Relaxed structures from a DFT study of these cases:
- Ti (P63/mmc)
- pseudomorphic Ti on bare TiN(100)

They can include metastable forms and reference structures, such as a clean host or a free molecule. Learned potentials proposed many of the starting structures, and made any amorphous part.

Whole layers (N8Ti9, net moment 1 μB), relaxed in r2SCAN+rVV10 with the first 4 atoms held:
17
Lattice="2.4854 -1.6569 0 1.6569 2.4854 0 0 0 36.8" pbc="T T F"
Ti 0 0 2
N 2.071 0.414 2
N 0 0 4.112
Ti 2.071 0.414 4.112
N 2.071 0.414 6.233
Ti 1.657 2.485 6.222
N 1.657 2.485 8.318
Ti 2.071 0.414 8.364
Ti 1.657 2.484 10.433
N 2.071 0.413 10.455
Ti 2.071 0.413 12.537
N 1.656 2.484 12.563
N 2.071 0.413 14.655
Ti 1.656 2.484 14.705
Ti 2.071 0.413 16.722
N 1.656 2.484 16.797
Ti 1.656 2.484 18.791

Whole layers (N8Ti9, net moment 1.8 μB), relaxed in r2SCAN+rVV10 with the first 4 atoms held:
17
Lattice="2.4854 -1.6569 0 1.6569 2.4854 0 0 0 36.8" pbc="T T F"
Ti 0 0 2
N 2.071 0.414 2
N 0 0 4.112
Ti 2.071 0.414 4.112
Ti 0 0 6.237
N 2.071 0.414 6.23
N 0 0 8.328
Ti 2.071 0.414 8.36
Ti 0 0 10.43
N 2.071 0.414 10.468
N 0 0 12.564
Ti 2.071 0.414 12.576
Ti 0 0 14.689
N 2.071 0.414 14.652
Ti 2.071 0.414 16.676
N 0 0 17.009
Ti 1.243 -0.828 18.831

Whole layers (N8Ti9, net moment 0.7 μB), relaxed in PBEsol with the first 4 atoms held:
17
Lattice="2.4854 -1.6569 0 1.6569 2.4854 0 0 0 36.8" pbc="T T F"
Ti 0 0 2
N 2.071 0.414 2
N 0 0 4.112
Ti 2.071 0.414 4.112
Ti 0 0 6.206
N 2.071 0.414 6.216
N 0 0 8.287
Ti 2.071 0.414 8.334
Ti 0 0 10.389
N 2.071 0.414 10.412
N 0 -0.001 12.505
Ti 2.072 0.414 12.48
Ti 0 0 14.63
N 2.072 0.414 14.582
Ti 2.071 0.414 16.625
N 0.001 -0.001 16.716
Ti 0 -0.001 18.671

Whole layers (N8Ti9, net moment 0.7 μB), relaxed in rev-vdW-DF2 with the first 4 atoms held:
17
Lattice="2.4854 -1.6569 0 1.6569 2.4854 0 0 0 36.8" pbc="T T F"
Ti 0 0 2
N 2.071 0.414 2
N 0 0 4.112
Ti 2.071 0.414 4.112
N 2.072 0.413 6.238
Ti 1.658 2.484 6.225
N 1.659 2.484 8.325
Ti 2.073 0.412 8.374
Ti 1.66 2.483 10.445
N 2.074 0.412 10.468
Ti 2.075 0.411 12.552
N 1.66 2.482 12.58
N 2.075 0.41 14.674
Ti 1.661 2.481 14.725
Ti 2.076 0.409 16.738
N 1.661 2.481 16.828
Ti 1.663 2.479 18.808

Whole layers (N8Ti9, net moment 0.8 μB), relaxed in RPBE with the first 4 atoms held:
17
Lattice="2.4854 -1.6569 0 1.6569 2.4854 0 0 0 36.8" pbc="T T F"
Ti 0 0 2
N 2.071 0.414 2
N 0 0 4.112
Ti 2.071 0.414 4.112
N 2.072 0.413 6.276
Ti 1.658 2.484 6.258
Ti 2.074 0.412 8.446
N 1.659 2.483 8.392
Ti 1.661 2.482 10.545
N 2.075 0.411 10.567
Ti 2.076 0.41 12.678
N 1.661 2.481 12.713
N 2.076 0.409 14.838
Ti 1.662 2.48 14.895
Ti 2.077 0.408 16.933
N 1.663 2.479 17.025
Ti 1.663 2.479 19.034

Whole layers (N8Ti10, net moment 0.5 μB), relaxed in r2SCAN+rVV10 with the first 4 atoms held:
18
Lattice="2.4854 -1.6569 0 1.6569 2.4854 0 0 0 36.8" pbc="T T F"
Ti 0 0 2
N 2.071 0.414 2
N 0 0 4.112
Ti 2.071 0.414 4.112
Ti 0 0 6.231
N 2.071 0.414 6.232
N 2.485 -1.657 8.321
Ti 2.071 0.414 8.365
Ti 4.142 0.828 10.429
N 2.07 0.414 10.466
Ti 2.07 0.414 12.56
N 4.142 0.828 12.56
N 2.07 0.414 14.656
Ti 4.141 0.828 14.705
Ti 2.071 0.414 16.697
N 4.142 0.828 16.832
Ti 1.656 2.485 18.884
Ti 2.071 0.413 20.674

Whole layers (N8Ti10, net moment 0.4 μB), relaxed in PBEsol with the first 4 atoms held:
18
Lattice="2.4854 -1.6569 0 1.6569 2.4854 0 0 0 36.8" pbc="T T F"
Ti 0 0 2
N 2.071 0.414 2
N 0 0 4.112
Ti 2.071 0.414 4.112
Ti 0 0 6.215
N 2.071 0.414 6.214
N 0 0 8.291
Ti 2.071 0.414 8.331
Ti 0 0 10.384
N 2.071 0.414 10.42
N 0 0 12.5
Ti 2.071 0.414 12.502
Ti 0 0 14.625
N 2.072 0.414 14.584
Ti 2.072 0.414 16.605
N 0.001 -0.001 16.747
Ti 0.001 -0.001 18.779
Ti 2.072 0.413 20.527

Whole layers (N8Ti10, net moment 0.4 μB), relaxed in rev-vdW-DF2 with the first 4 atoms held:
18
Lattice="2.4854 -1.6569 0 1.6569 2.4854 0 0 0 36.8" pbc="T T F"
Ti 0 0 2
N 2.071 0.414 2
N 0 0 4.112
Ti 2.071 0.414 4.112
Ti 0 0 6.235
N 2.071 0.414 6.236
N 0 0 8.329
Ti 2.071 0.414 8.373
Ti 0 0 10.441
N 2.071 0.414 10.479
N 0 0 12.577
Ti 2.071 0.414 12.578
Ti 0 0 14.722
N 2.071 0.414 14.677
Ti 2.071 0.414 16.717
N 0 0 16.863
Ti 0 0 18.916
Ti 2.071 0.414 20.685

Whole layers (N8Ti10, net moment 0.5 μB), relaxed in RPBE with the first 4 atoms held:
18
Lattice="2.4854 -1.6569 0 1.6569 2.4854 0 0 0 36.8" pbc="T T F"
Ti 0 0 2
N 2.071 0.414 2
N 0 0 4.112
Ti 2.071 0.414 4.112
Ti 0.001 -0.001 6.269
N 2.072 0.414 6.274
Ti 2.072 0.413 8.446
N 1.658 2.484 8.393
Ti 1.658 2.484 10.534
N 2.072 0.413 10.58
Ti 2.073 0.413 12.709
N 1.658 2.484 12.706
N 2.073 0.412 14.836
Ti 1.659 2.483 14.885
Ti 2.073 0.412 16.897
N 1.659 2.483 17.072
Ti 1.659 2.483 19.154
Ti 2.074 0.411 20.987

Whole layers (N8Ti11, net moment 1.3 μB), relaxed in r2SCAN+rVV10 with the first 4 atoms held:
19
Lattice="2.4854 -1.6569 0 1.6569 2.4854 0 0 0 36.8" pbc="T T F"
Ti 0 0 2
N 2.071 0.414 2
N 0 0 4.112
Ti 2.071 0.414 4.112
Ti 0 0 6.231
N 2.071 0.414 6.231
N 0 0 8.322
Ti 2.071 0.414 8.364
Ti 0.001 -0.001 10.43
N 2.072 0.414 10.465
N 0.001 -0.001 12.561
Ti 2.072 0.413 12.56
N 2.072 0.413 14.66
Ti 1.658 2.484 14.704
Ti 2.073 0.413 16.705
N 1.658 2.484 16.828
Ti 1.659 2.483 18.878
Ti 2.074 0.412 20.771
Ti 1.66 2.483 22.618

Whole layers (N8Ti11, net moment 0.7 μB), relaxed in PBEsol with the first 4 atoms held:
19
Lattice="2.4854 -1.6569 0 1.6569 2.4854 0 0 0 36.8" pbc="T T F"
Ti 0 0 2
N 2.071 0.414 2
N 0 0 4.112
Ti 2.071 0.414 4.112
Ti 0 0 6.215
N 2.071 0.415 6.213
N 2.485 -1.657 8.292
Ti 2.071 0.415 8.329
Ti 0 0 10.386
N 2.071 0.415 10.419
N 2.485 -1.657 12.501
Ti 2.071 0.415 12.502
Ti 2.485 -1.656 14.623
N 2.071 0.415 14.587
Ti 2.071 0.414 16.609
N 0 0 16.745
Ti 0 0 18.776
Ti 2.071 0.414 20.633
Ti 0 0 22.389

Whole layers (N8Ti11, net moment 0.7 μB), relaxed in rev-vdW-DF2 with the first 4 atoms held:
19
Lattice="2.4854 -1.6569 0 1.6569 2.4854 0 0 0 36.8" pbc="T T F"
Ti 0 0 2
N 2.071 0.414 2
N 0 0 4.112
Ti 2.071 0.414 4.112
Ti 0 0 6.236
N 2.071 0.414 6.236
N 0 0 8.331
Ti 2.071 0.414 8.371
Ti 0.001 -0.001 10.443
N 2.072 0.414 10.478
N 0.001 -0.001 12.578
Ti 2.072 0.414 12.578
Ti 0.001 -0.001 14.72
N 2.072 0.413 14.682
Ti 2.072 0.413 16.724
N 1.658 2.484 16.861
Ti 1.658 2.484 18.914
Ti 2.072 0.413 20.795
Ti 1.658 2.484 22.584

Whole layers (N8Ti11, net moment 0.9 μB), relaxed in RPBE with the first 4 atoms held:
19
Lattice="2.4854 -1.6569 0 1.6569 2.4854 0 0 0 36.8" pbc="T T F"
Ti 0 0 2
N 2.071 0.414 2
N 0 0 4.112
Ti 2.071 0.414 4.112
N 2.072 0.413 6.274
Ti 1.658 2.484 6.272
Ti 2.074 0.411 8.446
N 1.659 2.483 8.398
Ti 1.66 2.481 10.541
N 2.075 0.41 10.582
Ti 2.076 0.409 12.714
N 1.661 2.48 12.712
N 2.076 0.408 14.848
Ti 1.662 2.479 14.89
Ti 2.077 0.407 16.913
N 1.663 2.479 17.072
Ti 1.664 2.477 19.154
Ti 2.079 0.405 21.128
Ti 1.666 2.475 23.007
